Relaxed crystal structures

MgSn(SO4)3 (R3c), relaxed in r2SCANh:
{"group": "R3c", "cell": {"a": 8.627, "c": 21.873}, "sites": [["Mg", "6a", 0, 0, -0.0045], ["Sn", "6a", 0, 0, 0.2078], ["S", "18b", -0.0042, 0.2889, 0.1026], ["O", "18b", 0.0275, 0.1929, 0.7668], ["O", "18b", 0.0068, 0.1958, 0.0498], ["O", "18b", 0.1541, 0.451, 0.8262], ["O", "18b", 0.1517, 0.4623, 0.1098]]}

Mg2ZrSn(SO4)6 (R3), relaxed in r2SCANh:
{"group": "R3", "cell": {"a": 8.435, "c": 22.796}, "sites": [["Mg", "3a", 0, 0, 0], ["Mg", "3a", 0, 0, 0.4933], ["Zr", "3a", 0, 0, 0.2054], ["Sn", "3a", 0, 0, 0.7004], ["S", "9b", 0.0031, 0.2955, 0.0975], ["S", "9b", 0.0051, 0.7193, 0.6007], ["O", "9b", 0.016, 0.8151, 0.5473], ["O", "9b", 0.0335, 0.212, 0.4409], ["O", "9b", 0.0668, 0.2257, 0.051], ["O", "9b", 0.0782, 0.2225, 0.7525], ["O", "9b", 0.1415, 0.4593, 0.8195], ["O", "9b", 0.1456, 0.683, 0.9261], ["O", "9b", 0.1796, 0.7437, 0.6183], ["O", "9b", 0.1872, 0.7459, 0.3158]]}

MgHgSn2(SO4)6 (R3), relaxed in r2SCANh:
{"group": "R3", "cell": {"a": 8.378, "c": 22.976}, "sites": [["Mg", "3a", 0, 0, 0], ["Hg", "3a", 0, 0, 0.4988], ["Sn", "3a", 0, 0, 0.2886], ["Sn", "3a", 0, 0, 0.7942], ["S", "9b", 0.0057, 0.2987, 0.3904], ["S", "9b", 0.0217, 0.7328, 0.895], ["O", "9b", 0.0244, 0.8277, 0.2301], ["O", "9b", 0.0466, 0.224, 0.3365], ["O", "9b", 0.0556, 0.8403, 0.9471], ["O", "9b", 0.0707, 0.567, 0.2206], ["O", "9b", 0.0922, 0.8579, 0.8428], ["O", "9b", 0.153, 0.4304, 0.7094], ["O", "9b", 0.1781, 0.4235, 0.0999], ["O", "9b", 0.1954, 0.4388, 0.4105]]}

Mg2SnGe(SO4)6 (R3), relaxed in r2SCANh:
{"group": "R3", "cell": {"a": 8.207, "c": 22.111}, "sites": [["Mg", "3a", 0, 0, 0], ["Mg", "3a", 0, 0, 0.4921], ["Sn", "3a", 0, 0, 0.2065], ["Ge", "3a", 0, 0, 0.6995], ["S", "9b", 0.0431, 0.6806, 0.7665], ["S", "9b", 0.0559, 0.3813, 0.2699], ["O", "9b", 0.054, 0.8221, 0.4438], ["O", "9b", 0.067, 0.8444, 0.0557], ["O", "9b", 0.0896, 0.8763, 0.749], ["O", "9b", 0.1432, 0.4603, 0.2129], ["O", "9b", 0.1499, 0.7154, 0.8249], ["O", "9b", 0.1591, 0.4715, 0.935], ["O", "9b", 0.1782, 0.4249, 0.619], ["O", "9b", 0.204, 0.448, 0.3191]]}

MgSn(SO4)3 (R3), no spin, relaxed in r2SCANh:
{"group": "R3", "cell": {"a": 8.331, "c": 22.602}, "sites": [["Mg", "3a", 0, 0, 0.0009], ["Mg", "3a", 0, 0, 0.4942], ["Sn", "3a", 0, 0, 0.2053], ["Sn", "3a", 0, 0, 0.7], ["S", "9b", 0.0415, 0.6667, 0.767], ["S", "9b", 0.0475, 0.3764, 0.2679], ["O", "9b", 0.0395, 0.8213, 0.4429], ["O", "9b", 0.0728, 0.8513, 0.0559], ["O", "9b", 0.0877, 0.8607, 0.752], ["O", "9b", 0.1331, 0.4658, 0.213], ["O", "9b", 0.1406, 0.6926, 0.8248], ["O", "9b", 0.1609, 0.4662, 0.9296], ["O", "9b", 0.1755, 0.432, 0.6193], ["O", "9b", 0.1924, 0.4352, 0.3157]]}

Mg2Sn2(TeO4)(SO4)5 (P1), relaxed in r2SCANh:
{"group": "P1", "cell": {"a": 8.431, "b": 8.386, "c": 9.017, "alpha": 62.19, "beta": 63.15, "gamma": 60.83}, "sites": [["Mg", "1a", -0.0049, 0.0106, 1.0001], ["Mg", "1a", 0.4854, 0.5, 0.4941], ["Sn", "1a", 0.7963, 0.7924, 0.6301], ["Sn", "1a", 0.3211, 0.2823, 0.102], ["Te", "1a", 0.8969, 0.6022, 0.2969], ["S", "1a", 0.1799, 0.8949, 0.3108], ["S", "1a", 0.6101, 0.1818, 0.3078], ["S", "1a", 0.6838, 0.1104, 0.8073], ["S", "1a", 0.1041, 0.4067, 0.816], ["S", "1a", 0.4082, 0.6798, 0.8084], ["O", "1a", 0.1711, 0.0974, 0.2488], ["O", "1a", 0.4898, 0.1361, 0.2609], ["O", "1a", 0.1443, 0.4433, 0.2586], ["O", "1a", 0.9079, 0.5423, 0.8126], ["O", "1a", 0.5425, 0.7589, 0.7931], ["O", "1a", 0.7706, 0.9137, 0.7914], ["O", "1a", 0.8529, 0.8295, 0.1314], ["O", "1a", 0.135, 0.8654, 0.1902], ["O", "1a", 0.7882, 0.1761, 0.172], ["O", "1a", 0.6305, 0.2526, 0.6525], ["O", "1a", 0.2367, 0.461, 0.648], ["O", "1a", 0.4488, 0.6566, 0.6442], ["O", "1a", 0.029, 0.8767, 0.4842], ["O", "1a", 0.638, 0.0213, 0.4744], ["O", "1a", 0.8682, 0.6145, 0.5047], ["O", "1a", 0.136, 0.4329, 0.9533], ["O", "1a", 0.4511, 0.4841, 0.9452], ["O", "1a", 0.5067, 0.1023, 0.9593], ["O", "1a", 0.7482, 0.4868, 0.3329], ["O", "1a", 0.3626, 0.7625, 0.3364], ["O", "1a", 0.5032, 0.3612, 0.3453], ["O", "1a", 0.8134, 0.1415, 0.8454], ["O", "1a", 0.1162, 0.2112, 0.8681], ["O", "1a", 0.2168, 0.8044, 0.8686]]}

ZrTi(SO4)4 (P-3), no spin, relaxed in r2SCANh:
{"group": "P-3", "cell": {"a": 5.171, "c": 12.263}, "sites": [["Ti", "1a", 0, 0, 0], ["Zr", "1b", 0, 0, 0.5], ["S", "2d", "1/3", "2/3", 0.134], ["S", "2d", "1/3", "2/3", 0.6455], ["O", "2d", "1/3", "2/3", 0.2491], ["O", "2d", "1/3", "2/3", 0.7605], ["O", "6g", 0.1813, 0.3582, 0.0883], ["O", "6g", 0.1303, 0.3675, 0.5978]]}

Mg2HfSn(SO4)6 (R3), relaxed in r2SCAN:
{"group": "R3", "cell": {"a": 8.433, "c": 22.804}, "sites": [["Mg", "3a", 0, 0, 0], ["Mg", "3a", 0, 0, 0.4932], ["Hf", "3a", 0, 0, 0.2053], ["Sn", "3a", 0, 0, 0.7003], ["S", "9b", 0.0028, 0.295, 0.0978], ["S", "9b", 0.0032, 0.7177, 0.6007], ["O", "9b", 0.0135, 0.813, 0.547], ["O", "9b", 0.0357, 0.2136, 0.441], ["O", "9b", 0.0681, 0.2259, 0.0513], ["O", "9b", 0.0817, 0.2238, 0.7528], ["O", "9b", 0.1414, 0.4599, 0.8201], ["O", "9b", 0.1485, 0.6847, 0.9262], ["O", "9b", 0.179, 0.7438, 0.6184], ["O", "9b", 0.1884, 0.7494, 0.3158]]}

MgCdSn2(SO4)6 (R3), relaxed in r2SCANh:
{"group": "R3", "cell": {"a": 8.405, "c": 22.795}, "sites": [["Mg", "3a", 0, 0, 0], ["Cd", "3a", 0, 0, 0.4977], ["Sn", "3a", 0, 0, 0.2879], ["Sn", "3a", 0, 0, 0.7932], ["S", "9b", 0.0052, 0.2973, 0.3907], ["S", "9b", 0.0195, 0.7302, 0.8939], ["O", "9b", 0.0217, 0.8268, 0.2294], ["O", "9b", 0.0413, 0.2223, 0.3356], ["O", "9b", 0.0429, 0.8306, 0.9472], ["O", "9b", 0.0762, 0.5742, 0.2164], ["O", "9b", 0.0935, 0.861, 0.8427], ["O", "9b", 0.1521, 0.4349, 0.711], ["O", "9b", 0.1776, 0.4303, 0.1013], ["O", "9b", 0.1957, 0.4401, 0.4088]]}

MgZnSn2(SO4)6 (R3), relaxed in r2SCANh:
{"group": "R3", "cell": {"a": 8.3, "c": 22.65}, "sites": [["Mg", "3a", 0, 0, 0], ["Zn", "3a", 0, 0, 0.4931], ["Sn", "3a", 0, 0, 0.2887], ["Sn", "3a", 0, 0, 0.795], ["S", "9b", 0.0039, 0.7132, 0.8933], ["S", "9b", 0.0414, 0.3743, 0.0607], ["O", "9b", 0.0051, 0.8014, 0.9481], ["O", "9b", 0.0278, 0.2189, 0.3367], ["O", "9b", 0.0332, 0.8296, 0.2312], ["O", "9b", 0.0823, 0.8464, 0.5429], ["O", "9b", 0.0907, 0.8575, 0.8453], ["O", "9b", 0.1559, 0.4459, 0.7174], ["O", "9b", 0.1863, 0.4401, 0.1048], ["O", "9b", 0.1941, 0.4375, 0.4103]]}

Mg2TiSn(SO4)6 (R3), relaxed in r2SCANh:
{"group": "R3", "cell": {"a": 8.369, "c": 22.314}, "sites": [["Mg", "3a", 0, 0, 0], ["Mg", "3a", 0, 0, 0.4943], ["Ti", "3a", 0, 0, 0.2076], ["Sn", "3a", 0, 0, 0.7042], ["S", "9b", 0.0457, 0.3781, 0.7686], ["S", "9b", 0.0517, 0.675, 0.2687], ["O", "9b", 0.0018, 0.8069, 0.5479], ["O", "9b", 0.0337, 0.218, 0.445], ["O", "9b", 0.0638, 0.2213, 0.0535], ["O", "9b", 0.0894, 0.2265, 0.7577], ["O", "9b", 0.15, 0.4682, 0.8249], ["O", "9b", 0.1559, 0.676, 0.9274], ["O", "9b", 0.167, 0.731, 0.6188], ["O", "9b", 0.1905, 0.7543, 0.3189]]}

Mg2Sn2(SO4)5(SeO4) (P1), relaxed in r2SCANh:
{"group": "P1", "cell": {"a": 8.379, "b": 8.374, "c": 8.986, "alpha": 62.08, "beta": 62.31, "gamma": 60.15}, "sites": [["Mg", "1a", 0.0066, 0.009, 0.9851], ["Mg", "1a", 0.487, 0.4982, 0.5123], ["Sn", "1a", 0.7988, 0.8019, 0.6105], ["Sn", "1a", 0.2985, 0.2889, 0.1217], ["Se", "1a", 0.8984, 0.607, 0.3066], ["S", "1a", 0.1806, 0.9008, 0.3117], ["S", "1a", 0.6083, 0.1804, 0.3118], ["S", "1a", 0.6915, 0.1119, 0.8045], ["S", "1a", 0.1041, 0.4012, 0.8095], ["S", "1a", 0.4002, 0.6878, 0.8105], ["O", "1a", 0.2719, 0.0276, 0.2896], ["O", "1a", 0.4119, 0.2554, 0.2959], ["O", "1a", 0.0411, 0.3837, 0.3015], ["O", "1a", 0.9729, 0.6093, 0.7671], ["O", "1a", 0.6075, 0.6609, 0.7622], ["O", "1a", 0.662, 0.9742, 0.7652], ["O", "1a", 0.9653, 0.7537, 0.1176], ["O", "1a", 0.1459, 0.9516, 0.1498], ["O", "1a", 0.7536, 0.148, 0.1497], ["O", "1a", 0.6589, 0.2979, 0.6707], ["O", "1a", 0.2878, 0.372, 0.6739], ["O", "1a", 0.3693, 0.6607, 0.6803], ["O", "1a", -0.009, 0.944, 0.4553], ["O", "1a", 0.6204, -0.0107, 0.4568], ["O", "1a", 0.9436, 0.6215, 0.4609], ["O", "1a", 0.1271, 0.3656, 0.9793], ["O", "1a", 0.3728, 0.529, 0.9832], ["O", "1a", 0.5394, 0.1246, 0.9786], ["O", "1a", 0.6773, 0.6355, 0.3605], ["O", "1a", 0.3021, 0.7016, 0.3686], ["O", "1a", 0.6188, 0.3121, 0.3646], ["O", "1a", 0.8788, 0.0304, 0.8261], ["O", "1a", 0.0109, 0.279, 0.8396], ["O", "1a", 0.2765, 0.8734, 0.8383]]}

Mg2SnSi(SO4)6 (R3), relaxed in r2SCANh:
{"group": "R3", "cell": {"a": 8.152, "c": 21.79}, "sites": [["Mg", "3a", 0, 0, 0], ["Mg", "3a", 0, 0, 0.4925], ["Sn", "3a", 0, 0, 0.2091], ["Si", "3a", 0, 0, 0.7014], ["S", "9b", 0.0442, 0.6876, 0.7677], ["S", "9b", 0.0612, 0.3842, 0.2723], ["O", "9b", 0.0588, 0.8216, 0.4461], ["O", "9b", 0.0625, 0.8401, 0.0565], ["O", "9b", 0.0853, 0.8815, 0.7486], ["O", "9b", 0.151, 0.4557, 0.2141], ["O", "9b", 0.1573, 0.4753, 0.94], ["O", "9b", 0.1565, 0.7282, 0.8263], ["O", "9b", 0.1792, 0.4215, 0.6188], ["O", "9b", 0.2074, 0.0831, 0.6558]]}
